Relaxed surfaces of Ba11Ga9C60 (Amm2)

Miller indices refer to the conventional cell with roughly a = 15.3 Å, b = 21.5 Å, c = 7.4 Å. A slab's termination, or an adsorbate's site, needn't be the most stable one. Unless it was free, the lattice is the bulk crystal's, which may come from another functional.

A (100) slab (22 Ba, 120 C and 18 Ga atoms), relaxed in r2SCAN+rVV10:
160
Lattice="11.3712 0 0 -4.8773 14.0732 0 0 0 30.9469" pbc="T T F"
Ba 11.354 0.021 8.115
C 5.143 0.466 10.32
C 5.414 1.877 10.309
C 6.765 2.345 10.32
C 4.333 2.815 10.313
C 7.035 3.753 10.31
C 4.603 4.222 10.297
C 8.391 4.223 10.327
C 2.167 4.692 10.31
C 5.953 4.688 10.295
C -0.273 5.161 10.326
C 3.517 5.161 10.289
C 1.083 5.632 10.303
C 8.661 5.627 10.326
C -1.355 6.098 10.326
C 6.224 6.096 10.306
C 3.787 6.564 10.288
C 7.576 6.563 10.316
C 1.353 7.034 10.291
C 5.141 7.033 10.305
C -1.083 7.503 10.318
C 2.704 7.503 10.289
C 0.267 7.973 10.308
C 7.848 7.968 10.326
C -2.168 8.438 10.327
C 5.411 8.436 10.321
C 2.975 8.908 10.301
C 6.765 8.904 10.334
C 0.539 9.378 10.313
C 4.326 9.376 10.316
C -1.897 9.843 10.335
C 1.89 9.847 10.307
C -0.544 10.313 10.327
C 4.595 10.779 10.342
C 2.161 11.253 10.314
C -0.274 11.722 10.326
C 3.509 11.719 10.34
C 1.077 12.191 10.322
C -1.352 12.658 10.348
C 1.347 13.601 10.331
C -1.081 14.07 10.342
C 2.716 0.94 10.374
C 7.844 1.41 10.373
C 9.196 1.881 10.386
C 2.984 2.347 10.361
C 0.543 2.823 10.385
C 1.897 3.29 10.366
C 9.47 3.289 10.362
C -0.543 3.76 10.361
C 7.034 10.307 10.373
C -2.977 10.778 10.373
C 5.951 11.243 10.375
C -2.705 12.184 10.376
C 3.775 13.13 10.377
C 2.696 14.069 10.369
C 1.363 0.468 10.469
C 10.279 0.944 10.477
C 0.272 1.416 10.476
C 6.22 12.651 10.462
C -3.786 13.123 10.46
C 5.13 13.597 10.474
Ba 5.677 3.265 13.023
Ba 2.445 6.085 13.015
Ba 3.24 10.332 13.038
Ba -0.005 13.149 13.047
Ba 8.974 0.457 13.112
Ba 1.593 1.845 13.109
Ba 9.739 4.695 13.073
Ba 6.538 7.514 13.071
Ba -0.852 8.895 13.071
Ba -4.082 11.78 13.094
Ga 7.291 5.138 15.384
Ga 0.019 6.563 15.377
Ga 4.036 7.981 15.442
Ga 8.117 9.385 15.437
Ga 0.817 10.809 15.444
Ga 6.475 0.945 15.505
Ga 4.048 1.425 15.469
Ga 10.556 2.348 15.51
Ga 8.122 2.812 15.491
Ga 3.255 3.772 15.503
Ga 0.807 4.219 15.488
Ga 4.867 5.647 15.466
Ga 1.609 8.462 15.478
Ga 5.684 9.848 15.456
Ga -1.632 11.256 15.459
Ga 2.429 12.684 15.48
Ga 4.853 12.175 15.563
Ga -2.42 13.6 15.57
Ba 6.535 7.494 17.835
Ba -0.845 8.882 17.838
Ba 8.977 0.477 17.875
Ba 1.587 1.859 17.876
Ba 5.679 3.295 17.908
Ba -1.643 4.743 17.853
Ba 2.433 6.113 17.899
Ba 3.239 10.301 17.924
Ba 7.301 11.732 17.874
Ba 0.006 13.122 17.932
C 8.659 5.614 20.485
C -1.347 6.087 20.487
C 7.568 6.56 20.473
C -1.075 7.505 20.478
C 7.84 7.98 20.469
C -2.167 8.453 20.471
C 1.356 0.466 20.629
C 2.706 0.936 20.639
C 10.287 0.932 20.621
C 0.271 1.402 20.619
C 7.85 1.399 20.626
C 5.414 1.872 20.646
C 9.204 1.867 20.613
C 2.977 2.341 20.634
C 6.765 2.339 20.631
C 0.542 2.806 20.612
C 4.329 2.81 20.64
C 1.894 3.277 20.62
C 9.473 3.271 20.574
C -0.539 3.742 20.573
C 7.033 3.742 20.604
C 4.599 4.217 20.633
C 8.39 4.206 20.571
C 2.165 4.686 20.621
C 5.948 4.683 20.607
C -0.266 5.147 20.571
C 3.515 5.155 20.625
C 1.087 5.622 20.598
C 6.214 6.094 20.57
C 3.786 6.565 20.616
C 1.358 7.034 20.605
C 5.134 7.032 20.578
C 2.705 7.503 20.627
C 0.278 7.977 20.573
C 5.405 8.447 20.574
C 2.976 8.914 20.638
C 6.758 8.918 20.561
C 0.545 9.384 20.586
C 4.327 9.382 20.627
C -1.895 9.86 20.562
C 1.894 9.852 20.634
C -0.542 10.327 20.581
C 7.032 10.326 20.585
C -2.981 10.797 20.586
C 4.596 10.79 20.637
C 2.164 11.258 20.65
C 5.952 11.26 20.62
C -0.272 11.729 20.637
C -2.711 12.198 20.621
C -1.356 12.669 20.644
C 6.222 12.664 20.621
C -3.794 13.134 20.621
C 3.786 13.133 20.641
C 5.137 13.6 20.631
C 2.702 14.069 20.642
C 5.143 0.467 20.658
C 3.515 11.725 20.652
C 1.079 12.198 20.657
C 1.348 13.601 20.659
C -1.086 14.07 20.656
Ba 8.916 7.058 22.831

A (100) slab (11 Ba, 60 C and 9 Ga atoms), relaxed in r2SCAN+rVV10 with the first 14 atoms held:
80
Lattice="7.4472 0 0 3.7236 10.7442 0 0 0 28.5631" pbc="T T F"
Ba 2.482 4.307 13.013
Ba 6.206 6.437 13.013
Ba 2.453 0 13.102
Ba 6.216 2.119 13.101
Ba 9.94 8.626 13.101
Ga 4.958 0 15.473
Ga 1.261 2.191 15.473
Ga 3.727 2.151 15.473
Ga 4.947 4.318 15.473
Ga 7.421 4.302 15.473
Ga 3.698 6.442 15.473
Ga 8.67 6.426 15.473
Ga 4.984 8.553 15.473
Ga 7.45 8.594 15.473
Ba 7.436 0 8.044
C 2.49 2.871 10.333
C 1.249 3.588 10.32
C 3.729 3.584 10.319
C 6.211 3.589 10.346
C 3.729 5.013 10.3
C 6.211 5.016 10.305
C 8.694 5.014 10.299
C 2.488 5.728 10.305
C 4.97 5.73 10.299
C 7.452 5.731 10.3
C 2.487 7.156 10.346
C 4.973 7.156 10.32
C 7.453 7.16 10.319
C 6.214 7.873 10.333
C 1.254 0.722 10.447
C 3.73 0.722 10.401
C 2.496 1.436 10.374
C 4.966 1.438 10.384
C 7.454 1.445 10.446
C 4.968 2.871 10.359
C 7.452 2.875 10.355
C 3.728 7.87 10.355
C 8.692 7.873 10.359
C 3.731 9.3 10.446
C 6.219 9.308 10.374
C 8.69 9.306 10.384
C 4.978 10.022 10.447
C 7.453 10.023 10.401
C 6.205 0.721 10.455
C 9.929 10.023 10.455
Ba 2.438 0 17.839
Ba 6.222 2.112 17.833
Ba 9.946 8.632 17.833
Ba 2.483 4.306 17.902
Ba 6.206 6.438 17.902
C 1.248 0.717 20.592
C 3.729 0.717 20.585
C 6.212 0.717 20.587
C 2.488 1.431 20.598
C 4.972 1.432 20.589
C 7.453 1.433 20.592
C 2.488 2.866 20.618
C 4.971 2.865 20.598
C 7.452 2.865 20.605
C 1.247 3.581 20.623
C 3.729 3.58 20.618
C 6.212 3.58 20.605
C 3.728 5.014 20.628
C 6.211 5.016 20.626
C 8.694 5.014 20.629
C 2.488 5.729 20.626
C 4.97 5.73 20.629
C 7.452 5.73 20.628
C 2.488 7.164 20.605
C 4.971 7.163 20.623
C 7.453 7.164 20.618
C 3.728 7.879 20.605
C 6.211 7.878 20.618
C 8.694 7.879 20.598
C 3.73 9.312 20.592
C 6.212 9.313 20.598
C 8.695 9.312 20.589
C 4.971 10.027 20.592
C 7.452 10.027 20.585
C 9.935 10.027 20.587

A (231) slab (33 Ba, 180 C and 27 Ga atoms), relaxed in r2SCAN+rVV10 with the first 84 atoms held:
240
Lattice="15.4992 0 0 -4.7643 18.3312 0 0 0 28.7255" pbc="T T F"
C 0.403 7.802 12.166
C 5.566 7.804 12.163
C 1.985 1.887 12.294
C 12.324 1.883 12.3
C 5.765 1.575 12.492
C -0.986 7.644 12.475
C 9.334 7.727 12.53
Ba 5.96 10.82 12.545
Ga 7.771 13.83 12.498
C 10.934 1.676 12.576
C 2.784 7.402 12.723
Ba 2.959 16.561 12.702
C 4.366 1.389 12.783
C 7.946 7.473 12.774
Ga 1.213 13.599 12.836
C 14.707 1.519 12.879
C 1.395 7.204 13.005
C 8.154 1.241 13.108
C 11.733 7.332 13.103
C 13.316 1.325 13.164
C 5.168 7.066 13.323
C 6.765 0.99 13.351
C 1.587 1.099 13.423
C 10.335 7.141 13.39
Ba 1.8 10.23 13.41
Ga 3.604 13.245 13.356
Ba -1.165 15.983 13.549
C -1.384 6.855 13.605
C 3.775 6.859 13.599
Ga -2.97 13.045 13.649
C 0.199 0.92 13.719
C 10.534 0.919 13.721
C 3.967 0.607 13.924
C 7.552 6.714 13.918
C 12.726 6.678 13.902
C 9.146 0.688 13.982
C 0.996 6.428 14.143
C 6.161 6.514 14.196
Ga -0.592 12.653 14.224
C 2.578 0.473 14.25
C 12.916 0.546 14.297
Ba -2.409 9.734 14.295
C -0.394 6.238 14.431
Ba 10.153 15.374 14.444
C 6.366 0.218 14.501
C 9.937 6.307 14.484
Ga 8.307 12.471 14.492
C 11.526 0.356 14.585
C 3.376 6.102 14.746
C 4.968 0.021 14.784
C 15.3 0.11 14.829
C 8.549 6.13 14.775
C 1.985 5.869 15.009
C 12.324 5.865 15.015
Ba 5.379 2.914 15.065
Ba 8.967 9.156 15.144
C 3.983 18.256 15.129
C 9.143 18.26 15.123
C 10.934 5.684 15.307
Ga 4.176 11.895 15.337
Ba 5.96 14.886 15.317
C 5.765 5.798 15.371
C -2.58 18.016 15.375
C 2.594 18.045 15.403
C -0.792 5.459 15.565
C 4.366 5.596 15.651
C -3.97 17.831 15.662
C 6.364 17.912 15.723
C 13.316 5.265 15.849
C 8.154 5.348 15.907
Ga 6.558 11.491 15.928
Ba 4.786 8.546 16.038
C -0.195 17.638 15.96
C 4.974 17.713 16.005
C 1.587 5.106 16.154
C 6.765 5.213 16.23
Ga 0.031 11.297 16.214
Ba 1.8 14.296 16.182
C -1.582 17.432 16.232
C 8.743 17.469 16.247
C 0.199 4.896 16.429
C 10.534 4.894 16.431
C 2.192 17.306 16.566
C 7.352 17.31 16.56
Ba 7.925 2.566 6.676
Ba 12.675 1.357 6.796
Ba 11.322 11.64 7.173
C 2.159 2.754 7.514
C 0.946 2.837 7.77
C 11.07 3.38 7.807
C 4.701 2.878 7.985
Ga 6.246 16.802 8.13
C 9.775 3.613 8.218
C 3.34 2.798 8.307
C 13.5 3.193 8.417
C -0.836 10.839 8.529
C -2.125 10.503 8.637
C 5.739 11.383 8.672
Ba 7.481 13.468 8.657
Ga 3.868 17.618 8.677
C 12.136 3.251 8.814
C 8.199 10.73 8.781
C 4.47 11.08 8.796
C 6.97 3.386 8.858
Ga 8.642 16.699 8.942
Ba 5.022 0.181 9.076
C 0.371 2.861 9.066
C 5.603 3.078 9.094
C 10.546 9.996 9.076
C 6.833 10.52 9.089
C 1.604 10.626 9.16
Ga 11.236 14.371 9.199
C 0.245 10.231 9.263
C 14.476 2.952 9.406
C 9.154 9.862 9.397
Ba 2.763 13.086 9.485
C 9.352 3.325 9.572
C 3.97 10.031 9.606
C 2.808 2.73 9.703
C 12.925 9.623 9.676
Ba 10.759 5.837 9.816
C 2.561 9.816 9.826
C 7.927 3.179 9.868
C 11.506 9.382 9.907
Ga 4.902 15.707 9.933
Ga -2.07 15.832 9.912
C 6.369 9.462 9.983
C 1.409 2.728 10.054
C 11.721 2.94 10.167
C -0.188 9.273 10.264
C 4.976 9.262 10.269
Ba -4.305 18.133 10.264
C 5.17 2.737 10.427
C 10.33 2.848 10.501
C 8.741 9.001 10.49
C -1.581 9.051 10.524
C 3.785 2.537 10.716
Ba -1.248 12.481 10.677
C 14.106 2.628 10.76
C 2.185 8.816 10.786
C 7.357 8.783 10.762
Ga 9.48 15.165 10.997
C 7.558 2.541 11.098
C 12.726 2.525 11.095
C 0.801 8.609 11.058
C 11.131 8.648 11.087
C 4.572 8.386 11.327
C 6.173 2.336 11.365
C 1.002 2.393 11.399
C 9.737 8.457 11.367
Ba 10.198 11.726 11.398
C -1.98 8.234 11.641
C 3.184 8.183 11.594
C -0.391 2.238 11.707
C 9.934 2.188 11.702
Ga -3.6 14.922 11.717
Ba 7.082 17.349 11.74
C 6.951 7.999 11.89
C 12.135 8.068 11.938
C 3.37 1.984 11.967
C 8.551 2.005 11.975
Ga 5.389 14.339 11.964
C 9.151 4.73 16.729
Ba 0.634 7.89 16.726
C 3.961 4.799 16.778
Ga 2.417 10.899 16.836
C -4.371 17.049 16.787
C 0.803 17.104 16.837
C 12.914 4.42 16.933
C 2.585 4.503 16.971
Ga 11.351 10.168 17.017
C 4.578 16.936 17.142
C 9.74 16.856 17.062
C 11.526 4.214 17.205
Ba -2.482 13.388 17.22
C 6.357 4.373 17.327
C -1.986 16.653 17.355
C 3.187 16.727 17.4
C -0.196 4.001 17.465
C 4.963 4.166 17.593
C -3.37 16.441 17.613
C 13.918 3.78 17.733
Ga -1.721 10.001 17.706
C 6.954 16.531 17.685
C 8.743 3.823 17.766
Ga 7.17 9.745 17.874
C 0.394 16.29 17.945
C 2.192 3.534 17.957
C 7.354 3.612 18.023
Ba 11.955 7.074 18.036
C 5.573 16.316 17.959
C 0.806 3.275 18.184
Ba 8.934 12.75 18.166
C 9.334 16.012 18.155
C -0.992 16.069 18.21
C 11.122 3.329 18.263
C 4.589 3.111 18.499
C 9.721 3.092 18.501
C 2.79 15.845 18.464
C 7.941 15.879 18.478
Ga 9.585 9.365 18.64
C 3.189 2.823 18.677
C 1.391 15.621 18.738
C 13.546 2.875 18.78
Ba 7.6 6.636 18.781
C -3.747 15.651 18.754
Ga 2.615 9.519 18.885
C 5.208 15.304 18.92
C 6.933 2.585 18.954
C 12.151 2.658 19.004
C 10.332 15.431 19.005
C 5.543 2.32 19.134
C 0.372 2.327 19.193
C 3.796 15.098 19.15
C -1.401 15.211 19.306
Ga 11.884 10.852 19.402
Ba 4.91 12.004 19.425
C 2.707 1.806 19.535
C 9.222 2.07 19.455
Ga -0.89 8.295 19.548
C 7.528 14.939 19.507
C 14.514 2.186 19.555
C 6.173 14.492 19.579
C -2.795 15.044 19.6
C 7.876 1.775 19.658
C 0.933 14.588 19.668
C 1.451 1.53 19.775
C 11.609 1.712 19.91
C 10.388 1.523 20.026
C 3.296 14.073 19.994
C -0.436 14.388 19.974
Ba 0.205 11.658 20.058
C 2.031 13.733 20.13
Ga 1.513 7.862 20.242
Ba 1.119 18.306 20.174
Ba -0.161 5.019 20.323
C 9.888 14.863 20.26
Ba 10.184 17.992 20.268
C 8.586 14.497 20.378
Ba 11.863 13.475 21.551

A (231) slab (55 Ba, 300 C and 45 Ga atoms), relaxed in r2SCAN+rVV10 with the first 84 atoms held:
400
Lattice="15.4992 0 0 -4.7643 18.3312 0 0 0 37.2569" pbc="T T F"
C 0.199 4.896 16.429
C 10.534 4.894 16.431
C 2.192 17.306 16.566
C 7.352 17.31 16.56
C 9.146 4.736 16.741
C 3.967 4.819 16.796
Ba 0.593 7.912 16.811
Ga 2.404 10.922 16.763
C -4.366 16.999 16.758
C 0.802 17.1 16.841
C 12.916 4.494 16.988
C 2.578 4.565 17.04
Ba -2.409 13.654 16.967
C 9.733 16.812 17.049
Ga 11.345 10.692 17.102
C 4.575 16.943 17.145
C 11.526 4.296 17.27
C 6.366 4.424 17.369
C -1.978 16.664 17.374
C 3.184 16.749 17.429
C -0.2 4.158 17.589
Ga -1.763 10.337 17.622
C -3.367 16.413 17.617
C 4.968 4.233 17.656
Ba 11.932 7.323 17.676
C 6.954 16.523 17.688
Ba 8.967 13.075 17.815
C 8.748 3.948 17.871
C 13.907 3.952 17.865
Ga 7.162 10.138 17.914
C 0.403 16.342 17.987
C 5.566 16.344 17.985
C 2.184 3.806 18.184
C 7.359 3.77 18.168
C 9.334 16.031 18.19
C -0.986 16.112 18.247
C 11.128 3.52 18.408
C 0.794 3.607 18.461
Ga 9.54 9.745 18.49
C 7.946 15.896 18.516
Ba 7.723 6.826 18.561
C 2.784 15.97 18.563
C 9.738 3.33 18.697
Ba 4.786 12.466 18.709
C 4.569 3.399 18.75
Ga 2.94 9.563 18.757
C -3.766 15.641 18.767
C 1.395 15.78 18.851
C 3.182 3.222 19.041
C 13.508 3.194 19.012
C 10.335 15.444 19.05
C 5.168 15.534 19.095
Ba 0.012 0.006 19.331
C 6.957 2.957 19.28
C 12.116 2.961 19.274
Ba 3.6 6.249 19.41
C -1.384 15.348 19.394
C 3.775 15.352 19.388
C 5.566 2.776 19.573
C 0.398 2.891 19.637
Ga -1.191 8.987 19.602
Ba 0.593 11.978 19.583
C 7.552 15.109 19.64
C -2.773 15.137 19.669
C 9.34 2.551 19.83
C 14.497 2.688 19.916
C 6.161 14.923 19.928
C 0.996 15.004 19.989
C 7.948 2.357 20.115
C 2.786 2.44 20.173
Ga 1.191 8.584 20.194
C 9.937 14.73 20.226
Ba -0.582 5.639 20.303
C -0.394 14.805 20.271
C 11.719 2.199 20.42
Ba 11.932 11.389 20.447
C 1.398 2.305 20.496
Ga 10.163 8.389 20.479
C 8.549 14.524 20.498
C 3.376 14.561 20.513
C 5.167 1.987 20.697
C 10.331 1.988 20.695
C -3.175 14.398 20.831
C 1.985 14.402 20.825
Ba 12.651 2.142 6.532
Ba 8.093 2.602 6.835
Ba 11.787 11.96 7.495
C 2.091 3.036 7.659
C 0.882 3.155 7.943
C 11.067 3.66 8.01
C 4.648 3.046 8.079
Ga 5.733 18.127 8.167
C 3.299 3.013 8.423
C 9.75 3.822 8.406
Ba 7.481 13.639 8.356
C 13.479 3.352 8.632
Ba 4.62 0.315 8.67
Ga 10.667 14.979 8.655
Ga -2.64 16.212 8.711
Ga 3.313 17.588 8.699
Ga 7.827 16.915 8.823
C 6.963 3.397 8.949
C 12.113 3.412 9.017
C 5.746 11.662 8.99
C 8.188 11.027 9.126
C 4.446 11.356 9.147
C 5.595 3.108 9.178
C 0.353 3.172 9.265
C 6.813 10.726 9.331
C -0.8 11.523 9.289
Ba 2.795 13.401 9.256
Ba -0.075 0.361 9.444
C 10.567 10.344 9.367
C 1.612 10.903 9.523
C -2.147 11.27 9.522
C 14.465 3.209 9.624
C 9.164 10.121 9.635
Ga 5.143 16.083 9.579
C 9.332 3.429 9.729
C 0.228 10.608 9.723
C 2.789 2.843 9.823
C 3.977 10.179 9.788
C 7.908 3.225 9.987
Ba 10.708 5.999 9.977
C 2.556 9.964 10.012
C 6.37 9.556 10.079
C -2.568 10.034 10.11
C 1.405 2.892 10.211
C 11.517 9.667 10.169
C 4.972 9.327 10.348
C 11.707 3.166 10.383
Ba -1.133 13.786 10.441
C 5.169 2.694 10.488
C -0.192 9.474 10.51
C 8.748 9.121 10.604
C 10.313 3.054 10.701
C -1.583 9.215 10.729
Ga 9.228 15.766 10.708
C 3.778 2.532 10.794
C 7.36 8.857 10.837
C 2.178 8.869 10.863
C 14.101 2.878 10.982
Ga -3.771 15.914 11.008
C 0.796 8.659 11.143
Ba 10.402 12.458 11.074
C 7.541 2.613 11.22
C 11.133 8.72 11.181
C 12.718 2.82 11.347
C 6.162 2.322 11.441
C 4.573 8.414 11.381
C 9.735 8.47 11.407
C 1.007 2.469 11.526
C 3.182 8.202 11.642
C -1.981 8.203 11.662
Ga 5.319 14.819 11.782
Ba 6.905 17.894 11.804
C -0.387 2.421 11.888
C 6.956 8.016 11.922
C 12.131 8.007 11.931
C 3.372 1.998 12.048
C 9.918 2.493 11.957
Ba 5.94 11.436 12.124
C 8.538 2.219 12.171
C 0.399 7.781 12.201
C 5.565 7.814 12.202
Ba 2.82 17.017 12.18
Ga 7.712 14.416 12.263
C 1.99 1.941 12.404
C -0.984 7.576 12.471
C 9.333 7.586 12.461
C 5.757 1.587 12.588
C 12.319 2.275 12.611
C 2.783 7.402 12.753
C 7.945 7.408 12.751
Ga 1.171 14.25 12.794
C 4.368 1.422 12.881
C 10.923 2.091 12.902
C 1.396 7.187 13.025
C 11.728 7.177 13.03
Ba 1.686 10.715 13.021
C 14.711 1.772 13.096
Ga 3.513 13.638 13.153
C 8.142 1.458 13.31
C 5.167 7.046 13.335
C 10.338 6.998 13.313
Ba -1.351 16.372 13.29
C 13.323 1.664 13.435
C 6.769 1.121 13.494
C 1.584 1.273 13.594
C -1.386 6.781 13.586
C 3.776 6.85 13.614
Ga -3.018 13.473 13.585
C 0.203 1.143 13.913
C 12.726 6.591 13.866
C 7.551 6.688 13.92
C 10.528 1.25 13.992
Ba -2.478 9.99 14.04
C 3.961 0.742 14.071
C 0.997 6.393 14.143
Ga -0.634 12.963 14.102
Ba 10.157 15.763 14.092
C 9.149 0.913 14.17
C 6.166 6.517 14.213
Ga 8.371 12.795 14.196
C 2.577 0.652 14.412
C -0.391 6.193 14.42
C 12.919 0.811 14.514
C 9.935 6.253 14.461
C 6.362 0.293 14.594
C 11.527 0.597 14.78
C 3.372 6.113 14.769
C 8.555 6.115 14.774
C 4.974 0.1 14.869
Ba 9.004 9.374 14.938
C 15.298 0.313 14.999
C 12.322 5.812 14.993
C 1.988 5.859 15.015
Ba 5.384 3.012 15.094
Ga 4.181 12.022 15.141
C 8.75 0.027 15.219
Ba 5.908 15.043 15.162
C 13.908 0.108 15.268
C 10.936 5.648 15.29
C 5.764 5.838 15.407
C 2.601 18.085 15.446
C -2.588 18.134 15.484
C -0.794 5.438 15.563
C 4.368 5.632 15.681
C 13.316 5.245 15.842
Ga 6.642 11.645 15.764
C -3.97 17.94 15.755
C 6.365 18.013 15.803
C 8.155 5.35 15.916
Ba 4.807 8.685 15.911
C -0.199 17.66 15.996
Ga 0 11.303 16.057
Ba 1.795 14.328 16.112
C 4.976 17.783 16.062
C 1.584 5.102 16.161
C 6.769 5.236 16.249
C -1.582 17.467 16.266
C 8.743 17.515 16.289
C 3.779 1.797 20.975
C 5.763 14.033 20.974
C 14.098 1.9 21.051
Ga 12.534 7.988 21.145
C 10.935 14.195 21.102
C 7.549 1.531 21.206
Ba 10.761 4.966 21.181
C 12.71 1.646 21.294
Ba 7.685 10.566 21.26
C 4.365 13.877 21.285
C -0.792 14.051 21.419
C 6.159 1.303 21.462
C 0.997 1.477 21.604
Ga 5.995 7.589 21.591
C 8.153 13.696 21.591
C -2.183 13.862 21.7
C 9.928 1.219 21.828
C 6.767 13.391 21.789
C 15.102 1.284 21.888
C 3.376 0.91 22.026
C 1.586 13.621 21.955
C 8.541 0.964 22.06
Ba 6.611 4.284 22.063
Ga 8.413 7.262 22.083
Ga 1.808 7.076 22.222
Ba 3.646 10.008 22.15
C 10.532 13.435 22.242
C 1.991 0.748 22.335
C 0.2 13.465 22.261
C 12.312 0.867 22.422
C 3.962 13.077 22.412
C 5.758 0.378 22.469
C 9.151 13.16 22.47
C 4.366 0.169 22.737
C 10.924 0.654 22.687
C 2.579 12.972 22.754
C -2.585 13.104 22.843
C 14.7 0.408 22.947
Ba 2.425 3.753 22.907
C 6.364 12.628 22.944
Ga 4.184 6.677 23.02
C 8.135 0.103 23.124
Ba -0.539 9.445 23.084
C 11.527 12.9 23.117
Ga 13.132 6.565 23.202
C 4.966 12.47 23.25
C 13.316 0.247 23.251
C 1.988 18.084 23.277
C -0.201 12.674 23.381
C -3.18 18.198 23.39
Ba 5.61 15.293 23.5
C 8.749 12.402 23.618
Ba 13.808 3.192 23.727
C -1.59 12.505 23.672
C -4.561 18.054 23.713
C -0.799 17.601 23.771
C 5.752 18.209 23.818
C 2.181 12.204 23.891
C 7.36 12.174 23.87
C 4.357 17.922 24.026
Ga 9.039 5.682 24.061
Ba 10.742 8.779 24.139
C -2.188 17.45 24.096
C 0.795 12.059 24.201
C 11.127 12.113 24.24
C 1.59 17.186 24.315
C 4.569 11.785 24.44
C 8.15 17.781 24.366
C 9.74 11.891 24.508
C 0.198 16.918 24.528
Ga 11.434 5.334 24.693
C 3.181 11.604 24.729
C 6.758 17.659 24.696
C -1.993 11.709 24.787
C 10.53 17.177 24.763
Ba 9.538 2.395 24.884
Ga 4.78 5.039 25.021
C 6.96 11.422 25.017
Ba 6.656 7.913 25.108
C 12.121 11.532 25.079
C -2.596 16.532 25.117
C 3.944 17.077 25.112
C 9.149 17.068 25.112
Ba 5.412 1.562 25.169
C 2.576 16.666 25.207
C 5.565 11.208 25.286
C 0.396 11.25 25.307
Ga 7.168 4.603 25.444
C -3.986 16.39 25.443
C -0.996 11.061 25.579
C 9.342 11.105 25.636
C -0.206 16.035 25.575
Ga 0.786 3.765 25.658
Ba 2.296 7.291 25.833
C 2.782 10.791 25.83
C 6.341 16.78 25.767
C 7.95 10.863 25.865
C -1.594 15.83 25.857
C 4.938 16.527 25.99
C 1.391 10.578 26.09
C 8.73 16.123 26.112
C 11.722 10.711 26.179
C 2.181 15.699 26.2
C 0.793 15.356 26.338
C 5.161 10.394 26.391
C 10.34 10.472 26.447
C 7.339 15.973 26.418
Ga 3.146 3.734 26.506
C 11.102 15.481 26.479
Ga 12.067 3.593 26.565
C -1.4 10.147 26.61
Ba 1.472 0.722 26.655
Ba -1.692 6.631 26.716
C 3.773 10.174 26.66
C 9.696 15.315 26.782
C 7.557 9.962 26.914
C 12.706 9.986 26.912
C -1.971 14.949 26.922
C 4.56 15.506 26.932
C 3.153 15.145 27.082
C 1.015 9.74 27.196
C 6.158 9.728 27.187
C -3.37 14.751 27.164
Ga 14.494 3.205 27.306
C 9.978 9.359 27.292
Ba 12.549 0.494 27.362
C -0.41 9.516 27.435
C 0.364 14.474 27.403
C 6.912 14.97 27.37
Ga 7.23 3.216 27.508
C 8.557 9.12 27.489
C 5.523 14.777 27.618
C 3.366 9.265 27.718
C -1.002 14.302 27.721
C 9.183 14.31 27.751
Ga 1.146 4.767 27.945
C 10.945 8.484 27.87
C 12.297 8.958 27.852
Ba 9.73 5.883 28.015
C 5.709 8.597 28.001
C 1.969 9.095 28.019
C 7.828 14.095 28.031
Ga 4.399 2.064 28.112
C 11.574 13.833 28.093
C 2.735 14.164 28.056
C 8.073 7.965 28.155
C 1.423 13.858 28.218
C 6.779 7.652 28.332
C 4.331 8.364 28.281
C 10.35 13.7 28.256
C -0.856 8.865 28.646
Ba 5.516 12.459 28.642
Ba 4.992 5.625 28.699
C -2.165 8.461 28.727
Ba 1.205 16.828 28.779
Ba -0.52 11.981 28.856
Ga 6.584 1.763 29.29
Ba 1.068 7.519 29.979
